Relaxed structures: P4/mbm V3B2(110) on P63/mmc Mg(10-10)

4 cells of V3B2(110) on 6 of Mg(10-10), with [001] along [1-21-3]; the film is strained by +2.8% and −0.8% in the plane and −0.3% along its normal. The learned potential PET-MAD placed the film on the substrate, for up to three pairs of terminations. DFT then relaxed up to 6 Å on each side of the interface, with the rest of the substrate held and the rest of the film rigid, and the same atoms of each slab alone.

The interface (48 B, 60 Mg and 72 V atoms), relaxed in r2SCAN+rVV10:
180
Lattice="3.1418 5.2365 0 -12.567 10.473 0 0 0 38.4" pbc="T T F"
Mg -3.146 3.925 7.221
Mg -0.004 3.925 7.221
Mg -9.429 9.161 7.221
Mg -6.287 9.161 7.221
Mg -3.146 9.161 7.221
Mg -9.429 14.398 7.221
Mg -4.717 6.543 7.985
Mg -1.575 6.543 7.985
Mg 1.567 6.543 7.985
Mg -11 11.78 7.985
Mg -7.858 11.78 7.985
Mg -4.717 11.78 7.985
Mg -1.574 3.926 9.912
Mg 1.568 3.926 9.912
Mg -7.857 9.163 9.912
Mg -4.716 9.163 9.912
Mg -1.574 9.163 9.912
Mg -7.857 14.399 9.912
Mg -0.002 1.31 10.763
Mg -6.285 6.546 10.763
Mg -3.144 6.546 10.763
Mg -0.002 6.546 10.763
Mg -9.427 11.783 10.763
Mg -6.285 11.783 10.763
Mg -3.142 3.927 12.617
Mg 0 3.927 12.617
Mg -9.425 9.164 12.617
Mg -6.284 9.164 12.617
Mg -3.142 9.164 12.617
Mg -9.425 14.4 12.617
Mg -1.571 1.309 13.524
Mg -7.854 6.546 13.524
Mg -4.713 6.546 13.524
Mg -1.571 6.546 13.524
Mg -10.996 11.782 13.524
Mg -7.854 11.782 13.524
Mg -4.734 3.959 15.392
Mg -7.805 9.154 15.435
Mg -4.732 9.153 15.439
Mg -10.938 9.136 15.455
Mg 1.556 3.894 15.552
Mg -1.657 3.929 15.695
Mg -6.33 6.562 16.017
Mg -3.187 6.647 16.027
Mg -9.344 11.738 15.991
Mg -0.108 1.344 16.197
Mg -0.04 6.472 16.232
Mg -6.139 11.721 16.215
Mg -3.428 9.878 18.223
Mg -9.091 14.906 18.221
Mg -3.764 3.275 18.328
Mg -9.243 9.685 18.279
Mg -10.728 12.377 18.349
Mg -4.985 7.36 18.368
Mg -2.095 5.776 18.498
Mg -7.709 12.334 18.483
Mg -0.831 3.24 19.184
Mg 0.778 5.888 19.216
Mg -7.939 7.216 19.181
Mg -6.364 9.862 19.176
B -10.817 10.593 20.031
B -9.255 13.226 20.042
B -3.661 6.622 20.086
B -2.106 9.244 20.061
V -3.251 4.623 20.826
B -0.929 5.103 20.83
V -5.712 6.016 20.806
V -1.671 7.254 20.849
B -6.476 8.156 20.847
V -4.132 8.642 20.788
B -8.001 9.038 20.814
V -8.786 11.173 20.805
B -6.44 11.655 20.818
V -7.203 13.816 20.798
B -0.997 1.616 20.915
B -2.494 2.487 20.857
B 0.566 4.225 20.906
B -4.912 10.776 20.867
V -11.253 12.581 20.922
V -9.675 15.203 20.897
B -10.78 10.565 21.741
B -9.203 13.178 21.742
B -3.703 6.637 21.766
B -2.134 9.258 21.752
V -0.977 3.369 22.23
V 0.595 5.984 22.225
V -8.033 7.292 22.191
V -6.46 9.908 22.193
V 0.029 1.065 22.833
V -3.52 3.04 22.815
V 1.601 3.686 22.829
V -1.944 5.66 22.812
V -5.471 7.613 22.798
V -9.016 9.586 22.791
V -3.896 10.235 22.802
V -7.446 12.203 22.79
V -4.494 5.327 23.393
V -2.923 7.949 23.392
V -9.984 11.869 23.398
V -8.414 14.487 23.392
B -1.749 2.054 23.932
B -0.177 4.673 23.931
B -7.243 8.599 23.914
B -5.672 11.218 23.914
V 0.293 2.66 24.819
V -2.213 4.066 24.817
V 1.863 5.278 24.818
B -2.926 6.198 24.815
V -6.778 6.59 24.807
V -0.643 6.684 24.819
B -4.495 7.077 24.812
V -9.276 7.99 24.807
B -1.356 8.816 24.817
V -5.207 9.208 24.806
B -2.923 9.696 24.814
B -9.986 10.12 24.813
V -7.706 10.609 24.807
B -11.554 11 24.819
B -8.415 12.738 24.812
B -9.983 13.618 24.818
B -1.743 2.054 25.71
B -0.172 4.672 25.71
B -7.241 8.6 25.71
B -5.67 11.218 25.71
V -4.494 5.327 26.23
V -2.923 7.945 26.23
V -9.992 11.872 26.23
V -8.421 14.491 26.23
V 0.017 1.074 26.811
V -3.505 3.031 26.81
V 1.588 3.692 26.811
V -1.934 5.65 26.81
V -5.481 7.62 26.811
V -9.003 9.577 26.81
V -3.91 10.238 26.811
V -7.432 12.195 26.81
V -0.958 3.363 27.389
V 0.613 5.982 27.389
V -8.027 7.291 27.389
V -6.456 9.909 27.389
B -3.707 6.635 27.907
B -2.136 9.253 27.907
B -10.776 10.562 27.907
B -9.205 13.181 27.907
B -0.956 1.61 28.85
B -2.532 2.497 28.85
B 0.615 4.228 28.85
V -3.23 4.62 28.81
B -0.961 5.115 28.85
V -5.756 6.033 28.81
V -1.659 7.238 28.81
B -6.454 8.155 28.85
V -4.185 8.651 28.81
B -8.03 9.042 28.85
B -4.883 10.774 28.85
V -8.728 11.166 28.81
B -6.46 11.661 28.85
V -11.254 12.578 28.81
V -7.157 13.784 28.81
V -9.683 15.197 28.81
B -3.707 6.635 29.682
B -2.136 9.253 29.682
B -10.776 10.562 29.682
B -9.205 13.181 29.682
V -0.96 3.362 30.178
V 0.611 5.98 30.178
V -8.029 7.289 30.178
V -6.458 9.908 30.178
V 0.038 1.058 30.881
V -3.528 3.044 30.881
V 1.609 3.677 30.881
V -1.957 5.662 30.881
V -5.46 7.604 30.881
V -9.026 9.589 30.881
V -3.889 10.222 30.881
V -7.455 12.208 30.881
V -4.498 5.328 31.225
V -2.927 7.946 31.225
V -9.996 11.874 31.225
V -8.425 14.492 31.225

The strained slab of P4/mbm V3B2(110) alone (48 B and 72 V atoms), relaxed in r2SCAN+rVV10:
120
Lattice="3.1418 5.2365 0 -12.567 10.473 0 0 0 25.6" pbc="T T F"
B -3.702 6.635 7.229
B -2.131 9.253 7.229
B -10.771 10.562 7.229
B -9.2 13.181 7.229
V -3.267 4.623 7.938
V -5.709 6.029 7.937
V -1.696 7.241 7.938
V -4.138 8.647 7.937
V -8.765 11.168 7.938
V -11.207 12.574 7.937
V -7.194 13.787 7.938
V -9.636 15.192 7.937
B -0.968 1.612 8.056
B -2.509 2.494 8.056
B 0.603 4.23 8.056
B -0.938 5.112 8.056
B -6.466 8.157 8.056
B -8.007 9.04 8.056
B -4.896 10.776 8.056
B -6.436 11.658 8.056
B -3.702 6.635 8.922
B -2.132 9.253 8.922
B -10.771 10.562 8.922
B -9.2 13.181 8.922
V -0.953 3.362 9.301
V 0.618 5.98 9.301
V -8.022 7.29 9.301
V -6.451 9.908 9.301
V 0.041 1.065 9.952
V -3.519 3.041 9.951
V 1.612 3.683 9.952
V -1.948 5.659 9.951
V -5.457 7.611 9.952
V -9.017 9.587 9.951
V -3.886 10.229 9.952
V -7.446 12.205 9.951
V -4.488 5.326 10.537
V -2.917 7.944 10.537
V -9.986 11.871 10.537
V -8.415 14.49 10.537
B -1.739 2.053 11.057
B -0.168 4.671 11.057
B -7.237 8.599 11.057
B -5.666 11.217 11.057
V 0.296 2.663 11.941
V -2.202 4.061 11.941
V 1.866 5.281 11.941
V -6.773 6.59 11.941
V -0.631 6.68 11.941
V -9.271 7.989 11.941
V -5.202 9.209 11.941
V -7.7 10.607 11.941
B -2.915 6.194 11.957
B -4.49 7.076 11.956
B -1.344 8.812 11.957
B -2.919 9.694 11.956
B -9.984 10.121 11.956
B -11.559 11.003 11.956
B -8.413 12.739 11.957
B -9.988 13.622 11.956
B -1.738 2.054 12.848
B -0.167 4.672 12.848
B -7.236 8.599 12.848
B -5.665 11.217 12.848
V -4.489 5.326 13.367
V -2.918 7.944 13.367
V -9.987 11.872 13.367
V -8.416 14.49 13.367
V 0.022 1.073 13.949
V -3.499 3.031 13.948
V 1.593 3.692 13.949
V -1.929 5.649 13.948
V -5.476 7.619 13.949
V -8.998 9.576 13.948
V -3.905 10.237 13.949
V -7.427 12.195 13.948
V -0.953 3.363 14.527
V 0.618 5.981 14.527
V -8.022 7.29 14.527
V -6.451 9.908 14.527
B -3.702 6.634 15.045
B -2.131 9.253 15.045
B -10.771 10.562 15.045
B -9.2 13.18 15.045
V -3.225 4.619 15.947
V -5.751 6.032 15.947
V -1.654 7.238 15.947
V -4.18 8.65 15.947
V -8.723 11.165 15.947
V -11.249 12.578 15.947
V -7.152 13.783 15.947
V -9.678 15.196 15.947
B -0.951 1.609 15.988
B -2.527 2.496 15.987
B 0.62 4.227 15.988
B -0.956 5.114 15.987
B -6.449 8.155 15.988
B -8.025 9.042 15.987
B -4.878 10.773 15.988
B -6.454 11.66 15.987
B -3.701 6.634 16.82
B -2.131 9.252 16.82
B -10.77 10.562 16.82
B -9.2 13.18 16.82
V -0.955 3.361 17.315
V 0.616 5.98 17.315
V -8.024 7.289 17.315
V -6.453 9.907 17.315
V 0.043 1.058 18.019
V -3.522 3.043 18.018
V 1.614 3.676 18.019
V -1.952 5.661 18.018
V -5.455 7.603 18.019
V -9.02 9.589 18.018
V -3.884 10.222 18.019
V -7.45 12.207 18.018
V -4.493 5.327 18.363
V -2.922 7.946 18.363
V -9.991 11.873 18.363
V -8.42 14.491 18.363

The interface (48 B, 60 Mg and 72 V atoms), relaxed in r2SCAN+rVV10:
180
Lattice="3.1418 5.2365 0 -12.567 10.473 0 0 0 38.4" pbc="T T F"
Mg -3.146 3.925 6.938
Mg -0.004 3.925 6.938
Mg -9.429 9.161 6.938
Mg -6.287 9.161 6.938
Mg -3.146 9.161 6.938
Mg -9.429 14.398 6.938
Mg -4.717 6.543 7.702
Mg -1.575 6.543 7.702
Mg 1.567 6.543 7.702
Mg -11 11.78 7.702
Mg -7.858 11.78 7.702
Mg -4.717 11.78 7.702
Mg -1.574 3.926 9.629
Mg 1.568 3.926 9.629
Mg -7.857 9.163 9.629
Mg -4.716 9.163 9.629
Mg -1.574 9.163 9.629
Mg -7.857 14.399 9.629
Mg -0.002 1.31 10.481
Mg -6.285 6.546 10.481
Mg -3.144 6.546 10.481
Mg -0.002 6.546 10.481
Mg -9.427 11.783 10.481
Mg -6.285 11.783 10.481
Mg -3.142 3.927 12.335
Mg 0 3.927 12.335
Mg -9.425 9.164 12.335
Mg -6.284 9.164 12.335
Mg -3.142 9.164 12.335
Mg -9.425 14.4 12.335
Mg -1.571 1.309 13.242
Mg -7.854 6.546 13.242
Mg -4.713 6.546 13.242
Mg -1.571 6.546 13.242
Mg -10.996 11.782 13.242
Mg -7.854 11.782 13.242
Mg -4.73 3.956 15.22
Mg 1.6 4.003 15.225
Mg -10.976 9.206 15.212
Mg -7.882 9.157 15.201
Mg -4.764 9.17 15.191
Mg -1.562 3.947 15.285
Mg 0.063 1.363 15.721
Mg -6.335 6.534 15.734
Mg -3.108 6.525 15.808
Mg -9.361 11.783 15.771
Mg -6.379 11.82 15.893
Mg -0.067 6.621 15.962
Mg 0.15 3.327 17.973
Mg -6.419 8.609 17.97
Mg -3.247 8.586 17.961
Mg -9.258 13.746 18.006
Mg -4.802 5.886 18.116
Mg 1.763 5.862 18.112
Mg -10.835 11.083 18.145
Mg -4.822 11.164 18.186
Mg -9.411 8.51 18.597
Mg -3.08 3.275 18.674
Mg -1.558 5.926 18.735
Mg -7.851 11.155 18.672
V 0.275 1.417 20.346
V 1.853 4.006 20.341
V -4.939 7.837 20.332
V -3.353 10.436 20.36
V -11.255 9.547 20.646
V -0.672 3.686 20.727
V 0.89 6.297 20.744
V -7.531 7.538 20.661
V -2.405 8.173 20.725
V -5.977 10.132 20.663
V -9.684 12.179 20.666
V -3.974 5.549 20.751
V -8.615 9.851 21.36
V -7.037 12.462 21.364
V -3.11 3.305 21.534
V -1.541 5.926 21.544
B 1.156 2.665 21.9
B 2.73 5.28 21.892
B -5.808 6.569 21.897
B -4.242 9.178 21.898
B -8.606 8.102 22.701
V -6.317 8.59 22.748
B -10.191 8.979 22.698
B -7.035 10.718 22.703
V -10.908 11.108 22.747
V -4.744 11.21 22.75
B -8.618 11.597 22.702
V -9.335 13.727 22.747
V -0.853 2.047 22.814
B -1.538 4.169 22.822
V -5.372 4.563 22.817
V 0.719 4.667 22.816
B -3.112 5.056 22.826
B 0.031 6.79 22.825
V -3.802 7.18 22.817
B -1.544 7.679 22.821
B 1.2 2.645 23.674
B 2.771 5.264 23.671
B -5.854 6.582 23.675
B -4.284 9.2 23.674
V -8.612 9.85 24.182
V -7.041 12.468 24.182
V -3.113 3.305 24.253
V -1.542 5.923 24.255
V -0.561 3.627 24.799
V -4.094 5.6 24.8
V 1.01 6.246 24.799
V -7.637 7.565 24.756
V -2.523 8.218 24.799
V -11.157 9.516 24.755
V -6.065 10.184 24.756
V -9.587 12.134 24.756
V 0.427 1.335 25.36
V 1.998 3.953 25.36
V -5.083 7.893 25.361
V -3.511 10.511 25.361
B -2.327 4.614 25.904
B -0.756 7.232 25.904
B -9.396 8.541 25.904
B -7.825 11.159 25.904
V -1.858 2.602 26.787
B 0.422 3.093 26.783
V -4.369 4.007 26.787
V -0.288 5.22 26.787
B 1.993 5.712 26.783
B -5.077 6.135 26.782
V -2.799 6.625 26.787
B -6.647 7.021 26.783
B -3.506 8.753 26.782
V -7.356 9.148 26.787
B -5.076 9.639 26.783
V -9.867 10.553 26.787
V -5.786 11.766 26.787
B -10.575 12.68 26.782
V -8.297 13.171 26.787
B -9.004 15.299 26.782
B -2.327 4.614 27.688
B -0.756 7.233 27.688
B -9.396 8.542 27.688
B -7.825 11.16 27.688
V 0.421 1.341 28.198
V 1.992 3.959 28.198
V -5.077 7.886 28.198
V -3.506 10.505 28.198
V -0.547 3.628 28.792
V -4.107 5.597 28.792
V 1.023 6.246 28.792
V -7.616 7.555 28.792
V -2.537 8.215 28.792
V -11.176 9.524 28.792
V -6.045 10.174 28.792
V -9.605 12.142 28.792
V -3.113 3.306 29.436
V -1.542 5.924 29.436
V -8.611 9.851 29.436
V -7.04 12.47 29.436
B 1.207 2.65 29.824
B 2.778 5.269 29.824
B -5.862 6.578 29.824
B -4.291 9.196 29.824
B -1.558 4.177 30.68
B -3.095 5.052 30.677
B 0.013 6.796 30.68
B -1.524 7.671 30.677
B -8.627 8.105 30.68
B -10.164 8.98 30.677
B -7.056 10.723 30.68
B -8.593 11.598 30.677
V -0.798 2.041 30.835
V -5.432 4.569 30.83
V 0.772 4.66 30.835
V -3.861 7.188 30.83
V -6.296 8.587 30.835
V -10.93 11.115 30.83
V -4.726 11.205 30.835
V -9.359 13.733 30.83
B 1.208 2.65 31.501
B 2.779 5.269 31.501
B -5.861 6.578 31.501
B -4.29 9.196 31.501

The strained slab of P4/mbm V3B2(110) alone (48 B and 72 V atoms), relaxed in r2SCAN+rVV10:
120
Lattice="3.1418 5.2365 0 -12.567 10.473 0 0 0 25.6" pbc="T T F"
V 0.418 1.336 7.227
V 1.989 3.954 7.227
V -5.079 7.881 7.227
V -3.508 10.499 7.227
V -0.518 3.603 7.595
V -4.142 5.613 7.595
V 1.053 6.221 7.595
V -7.587 7.531 7.595
V -2.571 8.231 7.595
V -11.21 9.54 7.595
V -6.016 10.149 7.595
V -9.639 12.158 7.595
V -3.115 3.299 8.275
V -1.545 5.917 8.275
V -8.614 9.845 8.275
V -7.043 12.463 8.275
B 1.205 2.644 8.777
B 2.776 5.263 8.777
B -5.864 6.572 8.777
B -4.293 9.19 8.777
B -1.538 4.169 9.606
B -3.122 5.048 9.606
B 0.033 6.787 9.606
B -1.551 7.666 9.606
B -8.607 8.096 9.606
B -10.191 8.975 9.606
B -7.036 10.714 9.606
B -8.62 11.593 9.606
V -0.839 2.04 9.652
V -5.392 4.559 9.651
V 0.732 4.658 9.652
V -3.821 7.177 9.651
V -6.337 8.585 9.651
V -10.89 11.104 9.651
V -4.766 11.203 9.651
V -9.319 13.722 9.651
B 1.205 2.644 10.556
B 2.775 5.263 10.556
B -5.864 6.572 10.556
B -4.293 9.19 10.556
V -3.115 3.299 11.066
V -1.544 5.917 11.066
V -8.614 9.845 11.066
V -7.043 12.463 11.066
V -0.571 3.63 11.639
V -4.089 5.586 11.639
V 1 6.248 11.639
V -7.64 7.558 11.639
V -2.518 8.204 11.639
V -11.158 9.513 11.639
V -6.069 10.176 11.639
V -9.587 12.132 11.639
V 0.419 1.335 12.226
V 1.99 3.954 12.226
V -5.079 7.881 12.226
V -3.508 10.499 12.226
B -2.329 4.608 12.764
B -0.758 7.226 12.764
B -9.398 8.535 12.764
B -7.827 11.154 12.764
V -1.861 2.597 13.647
B 0.42 3.088 13.642
V -4.372 4.001 13.647
V -0.29 5.215 13.647
B 1.991 5.706 13.642
B -5.079 6.129 13.642
V -2.801 6.62 13.647
B -6.649 7.015 13.642
B -3.508 8.747 13.642
V -7.359 9.142 13.647
B -5.078 9.633 13.642
V -9.87 10.547 13.647
V -5.788 11.76 13.647
B -10.577 12.675 13.642
V -8.299 13.165 13.647
B -9.006 15.293 13.642
B -2.329 4.609 14.548
B -0.758 7.227 14.548
B -9.398 8.536 14.548
B -7.827 11.155 14.548
V 0.419 1.335 15.058
V 1.99 3.954 15.058
V -5.079 7.881 15.058
V -3.508 10.499 15.058
V -0.55 3.623 15.652
V -4.11 5.591 15.652
V 1.021 6.241 15.652
V -7.619 7.55 15.652
V -2.539 8.209 15.652
V -11.179 9.519 15.652
V -6.048 10.168 15.652
V -9.608 12.137 15.652
V -3.115 3.3 16.296
V -1.544 5.918 16.296
V -8.613 9.846 16.296
V -7.042 12.464 16.296
B 1.205 2.645 16.684
B 2.775 5.263 16.684
B -5.864 6.572 16.684
B -4.293 9.191 16.684
B -1.56 4.172 17.54
B -3.097 5.047 17.537
B 0.011 6.79 17.54
B -1.526 7.665 17.537
B -8.629 8.099 17.54
B -10.166 8.974 17.537
B -7.058 10.718 17.54
B -8.595 11.593 17.537
V -0.801 2.036 17.694
V -5.434 4.564 17.69
V 0.77 4.654 17.694
V -3.863 7.182 17.69
V -6.299 8.581 17.694
V -10.932 11.109 17.69
V -4.728 11.2 17.694
V -9.361 13.728 17.69
B 1.206 2.645 18.361
B 2.777 5.263 18.361
B -5.863 6.572 18.361
B -4.292 9.19 18.361

The interface (48 B, 60 Mg and 72 V atoms), relaxed in r2SCAN+rVV10:
180
Lattice="3.1418 5.2365 0 -12.567 10.473 0 0 0 38.4" pbc="T T F"
Mg -3.146 3.925 6.928
Mg -0.004 3.925 6.928
Mg -9.429 9.161 6.928
Mg -6.287 9.161 6.928
Mg -3.146 9.161 6.928
Mg -9.429 14.398 6.928
Mg -4.717 6.543 7.692
Mg -1.575 6.543 7.692
Mg 1.567 6.543 7.692
Mg -11 11.78 7.692
Mg -7.858 11.78 7.692
Mg -4.717 11.78 7.692
Mg -1.574 3.926 9.619
Mg 1.568 3.926 9.619
Mg -7.857 9.163 9.619
Mg -4.716 9.163 9.619
Mg -1.574 9.163 9.619
Mg -7.857 14.399 9.619
Mg -0.002 1.31 10.47
Mg -6.285 6.546 10.47
Mg -3.144 6.546 10.47
Mg -0.002 6.546 10.47
Mg -9.427 11.783 10.47
Mg -6.285 11.783 10.47
Mg -3.142 3.927 12.324
Mg 0 3.927 12.324
Mg -9.425 9.164 12.324
Mg -6.284 9.164 12.324
Mg -3.142 9.164 12.324
Mg -9.425 14.4 12.324
Mg -1.571 1.309 13.231
Mg -7.854 6.546 13.231
Mg -4.713 6.546 13.231
Mg -1.571 6.546 13.231
Mg -10.996 11.782 13.231
Mg -7.854 11.782 13.231
Mg -4.589 4.125 14.987
Mg -8.058 14.135 14.984
Mg -4.892 9.185 15.244
Mg 1.507 4.075 15.262
Mg -1.563 4.092 15.486
Mg -3.059 6.885 15.457
Mg -7.951 8.839 15.463
Mg -9.475 11.275 15.472
Mg 0.06 1.446 16.23
Mg -6.338 6.364 16.291
Mg -0.061 6.761 16.253
Mg -6.572 11.661 16.284
Mg -2.625 8.731 17.615
Mg -9.63 12.922 17.624
Mg -10.814 9.924 17.682
Mg -3.83 5.747 17.754
Mg 0.189 3.837 18.591
Mg -7.002 7.814 18.826
Mg -5.295 10.34 18.756
Mg -1.467 1.228 18.851
Mg -1.18 6.285 19.241
Mg -8.223 10.306 19.165
Mg -2.707 3.627 19.291
Mg -6.659 12.818 19.271
V -11.427 11.969 19.639
V -5.893 5.498 19.662
V -4.39 7.966 19.665
V -9.812 14.688 19.704
V -3.632 5.912 20.448
V -2.101 8.562 20.398
V -10.692 9.863 20.427
V -9.164 12.514 20.408
B -0.763 2.631 20.74
B 0.787 5.212 20.747
B -6.265 9.161 20.739
B -4.71 11.763 20.748
V -0.352 0.624 21.628
V 1.222 3.239 21.636
V -1.271 4.636 21.643
V -5.854 7.157 21.631
V 0.298 7.246 21.635
V -8.335 8.567 21.62
V -4.281 9.776 21.631
V -6.776 11.178 21.636
B -3.607 4.135 21.685
B -5.169 5.03 21.724
B -2.022 6.78 21.678
B -3.592 7.656 21.725
B -9.087 10.716 21.669
B -10.658 11.591 21.716
B -7.525 13.317 21.68
B -9.082 14.212 21.734
B -0.834 2.639 22.514
B 0.737 5.253 22.518
B -6.332 9.181 22.511
B -4.766 11.798 22.513
V -3.594 5.902 23.121
V -2.023 8.519 23.117
V -10.654 9.838 23.117
V -9.087 12.454 23.116
V -2.592 3.607 23.632
V -1.021 6.227 23.63
V -8.087 10.156 23.627
V -6.518 12.774 23.627
V 0.927 1.661 23.669
V 2.494 4.275 23.674
V -6.149 5.58 23.671
V -4.576 8.204 23.67
V -0.054 3.947 24.222
V 1.519 6.566 24.225
V -7.124 7.874 24.222
V -5.552 10.491 24.221
B -4.367 4.591 24.782
B -2.796 7.211 24.782
B -9.862 11.14 24.781
B -8.291 13.759 24.781
B -0.062 2.196 25.662
B -1.623 3.079 25.662
B 1.509 4.814 25.662
V -2.336 5.205 25.663
B -0.052 5.697 25.662
B -7.131 6.123 25.662
V -4.851 6.612 25.663
V -0.765 7.824 25.663
B -5.56 8.742 25.662
V -9.405 9.133 25.663
V -3.28 9.231 25.663
B -7.121 9.625 25.662
V -11.92 10.54 25.663
V -7.834 11.751 25.663
B -5.551 12.243 25.662
V -10.349 13.158 25.663
B -4.363 4.593 26.552
B -2.792 7.212 26.552
B -9.861 11.139 26.552
B -8.29 13.757 26.552
V -0.061 3.95 27.069
V 1.509 6.568 27.069
V -7.13 7.877 27.069
V -5.559 10.495 27.069
V 0.935 1.647 27.627
V 2.506 4.265 27.627
V -6.134 5.574 27.627
V -4.563 8.192 27.627
V -2.605 3.619 27.709
V -1.034 6.237 27.709
V -8.103 10.164 27.709
V -6.533 12.782 27.709
V -3.586 5.903 28.232
V -2.015 8.521 28.232
V -10.655 9.83 28.232
V -9.085 12.449 28.232
B -0.85 2.647 28.732
B 0.721 5.265 28.732
B -6.348 9.193 28.732
B -4.777 11.811 28.732
V -0.35 0.615 29.617
V 1.22 3.233 29.617
B -5.168 5.04 29.642
V -5.848 7.16 29.617
B -3.598 7.659 29.642
V -4.278 9.778 29.617
B -10.666 11.586 29.642
B -9.095 14.204 29.642
B -3.606 4.154 29.708
V -1.233 4.622 29.732
B -2.035 6.772 29.708
V 0.338 7.24 29.732
V -8.302 8.549 29.732
B -9.104 10.7 29.708
V -6.731 11.168 29.732
B -7.533 13.318 29.708
B -0.772 2.601 30.443
B 0.799 5.22 30.443
B -6.27 9.147 30.443
B -4.699 11.765 30.443
V -3.725 5.973 30.955
V -2.154 8.591 30.955
V -10.794 9.9 30.955
V -9.223 12.519 30.955
V 0.875 1.691 31.551
V 2.446 4.309 31.551
V -6.193 5.618 31.551
V -4.622 8.237 31.551

The strained slab of P4/mbm V3B2(110) alone (48 B and 72 V atoms), relaxed in r2SCAN+rVV10:
120
Lattice="3.1418 5.2365 0 -12.567 10.473 0 0 0 25.6" pbc="T T F"
V -6.054 5.557 6.856
V -4.484 8.175 6.856
V -11.552 12.101 6.856
V -9.981 14.722 6.856
V -3.718 5.975 7.447
V -2.148 8.594 7.447
V -10.787 9.903 7.447
V -9.217 12.521 7.447
B -0.75 2.609 8.055
B 0.821 5.227 8.055
B -7.819 6.536 8.055
B -6.248 9.154 8.055
B -3.596 4.157 8.741
B -2.025 6.775 8.741
B -9.094 10.703 8.741
B -7.523 13.321 8.74
V -0.351 0.623 8.82
V 1.219 3.241 8.82
V -1.218 4.63 8.766
B -5.154 5.035 8.808
V -5.849 7.169 8.82
V 0.353 7.248 8.765
B -3.583 7.653 8.808
V -8.287 8.557 8.765
V -4.279 9.787 8.82
V -6.716 11.175 8.765
B -10.652 11.581 8.809
B -9.081 14.199 8.808
B -0.825 2.644 9.758
B 0.745 5.262 9.758
B -6.324 9.19 9.758
B -4.753 11.808 9.758
V -3.58 5.903 10.217
V -2.009 8.521 10.217
V -10.649 9.83 10.217
V -9.078 12.449 10.217
V 0.942 1.653 10.815
V -2.599 3.622 10.755
V 2.512 4.271 10.815
V -6.127 5.58 10.815
V -1.029 6.241 10.755
V -4.556 8.198 10.815
V -8.098 10.168 10.755
V -6.527 12.786 10.755
V -0.051 3.954 11.392
V 1.52 6.572 11.392
V -7.12 7.881 11.392
V -5.549 10.5 11.392
B -4.358 4.596 11.91
B -2.787 7.214 11.91
B -9.856 11.141 11.91
B -8.285 13.76 11.91
B -0.058 2.201 12.801
B -1.619 3.084 12.802
B 1.513 4.819 12.801
V -2.332 5.21 12.802
B -0.048 5.702 12.802
B -7.127 6.128 12.801
V -4.846 6.617 12.802
V -0.761 7.828 12.802
B -5.556 8.746 12.801
V -9.401 9.137 12.802
V -3.275 9.235 12.802
B -7.117 9.629 12.802
V -11.915 10.544 12.802
V -7.83 11.755 12.802
B -5.546 12.248 12.802
V -10.344 13.163 12.802
B -4.359 4.598 13.691
B -2.788 7.216 13.691
B -9.857 11.143 13.691
B -8.286 13.762 13.691
V -0.057 3.954 14.208
V 1.514 6.572 14.208
V -7.126 7.881 14.208
V -5.555 10.5 14.208
V 0.939 1.651 14.766
V -2.601 3.623 14.849
V 2.51 4.269 14.766
V -6.129 5.579 14.766
V -1.03 6.241 14.849
V -4.559 8.197 14.766
V -8.099 10.169 14.849
V -6.528 12.787 14.849
V -3.582 5.908 15.372
V -2.011 8.526 15.372
V -10.651 9.835 15.372
V -9.08 12.453 15.372
B -0.846 2.652 15.871
B 0.725 5.27 15.871
B -6.344 9.197 15.871
B -4.773 11.815 15.871
V -0.346 0.619 16.757
V 1.225 3.237 16.757
B -3.601 4.159 16.847
B -5.164 5.045 16.782
B -2.031 6.777 16.847
V -5.844 7.165 16.757
B -3.593 7.663 16.782
V -4.273 9.783 16.757
B -9.1 10.704 16.847
B -10.662 11.591 16.782
B -7.529 13.323 16.847
B -9.091 14.209 16.782
V -1.228 4.627 16.872
V 0.342 7.245 16.872
V -8.297 8.554 16.872
V -6.727 11.172 16.872
B -0.767 2.606 17.583
B 0.803 5.224 17.583
B -7.836 6.533 17.583
B -6.265 9.152 17.583
V -3.72 5.978 18.094
V -2.15 8.596 18.094
V -10.79 9.905 18.094
V -9.219 12.523 18.094
V 0.88 1.696 18.69
V 2.451 4.314 18.69
V -6.189 5.623 18.69
V -4.618 8.241 18.69
